Relaxed point defects in Hf2Ni3Si4 (Cmce)

Each is one defect in a periodic cell, named by the atoms that it adds and removes. Nearby atoms may have rearranged, and its site needn't be the most stable one. Unless it was free, the lattice is the bulk crystal's, which may come from another functional.

One Ni vacancy (Hf16Ni23Si32), relaxed in r2SCAN:
71
Lattice="2.5748 -6.7913 6.8251 2.5748 -6.7913 -6.8251 12.8741 -6.7913 0" pbc="T T T"
Ni 2.583 -6.799 -6.819
Hf 5.145 -8.201 -6.145
Si 11.586 -12.752 -5.119
Si 14.183 -12.731 -5.107
Ni 9.007 -10.46 -5.117
Ni 11.579 -10.474 -5.113
Hf 15.464 -14.995 -4.093
Hf 7.719 -8.192 -4.092
Si 10.29 -9.251 -3.558
Si 5.165 -9.273 -3.546
Ni 12.876 -13.581 -3.412
Ni 5.154 -6.805 -3.421
Si 12.883 -11.12 -3.265
Si 7.704 -11.094 -3.246
Hf 10.295 -12.169 -2.741
Hf 2.578 -5.397 -2.729
Ni 14.162 -16.697 -1.708
Si 11.583 -14.426 -1.711
Si 14.164 -14.428 -1.707
Ni 3.858 -9.911 -1.713
Ni 9.008 -9.902 -1.699
Ni 11.589 -9.904 -1.712
Si 3.869 -7.64 -1.707
Si 6.444 -7.628 -1.71
Si 9.006 -7.634 -1.698
Si 11.589 -7.63 -1.704
Ni 1.295 -3.112 -1.711
Ni 6.421 -9.902 -1.608
Hf 7.722 -12.181 -0.682
Hf 12.879 -12.169 -0.673
Hf 5.153 -5.382 -0.68
Si 2.597 -4.314 -0.168
Si 5.174 -11.122 -0.092
Si 10.3 -11.117 -0.148
Si 7.728 -4.323 -0.149
Ni 10.291 -13.584 -0.003
Ni 2.581 -6.795 -0.001
Ni 7.726 -6.755 -0.015
Si 10.276 -16.058 0.129
Si 15.437 -16.046 0.143
Si 12.88 -9.257 0.144
Si 7.718 -9.258 0.204
Hf 12.866 -14.993 0.672
Hf 5.171 -8.235 0.677
Hf 10.314 -8.199 0.675
Ni 16.722 -17.253 1.693
Si 6.441 -12.65 1.709
Si 8.99 -12.726 1.693
Si 11.582 -12.742 1.703
Si 14.165 -12.745 1.706
Ni 9.03 -10.455 1.715
Ni 11.597 -10.471 1.709
Ni 14.166 -10.472 1.698
Si 3.867 -5.96 1.706
Si 6.435 -5.941 1.705
Ni 3.861 -3.683 1.705
Hf 15.443 -14.998 2.743
Hf 7.707 -8.232 2.733
Si 5.16 -9.263 3.203
Si 10.312 -9.248 3.272
Ni 12.87 -13.584 3.415
Ni 5.148 -6.753 3.428
Si 7.707 -11.124 3.501
Si 12.876 -11.122 3.562
Hf 10.294 -12.164 4.075
Hf 2.569 -5.377 4.089
Ni 6.455 -9.91 5.012
Ni 9.016 -9.909 5.129
Si 3.871 -7.635 5.114
Si 6.432 -7.636 5.117
Hf 12.884 -12.165 6.161
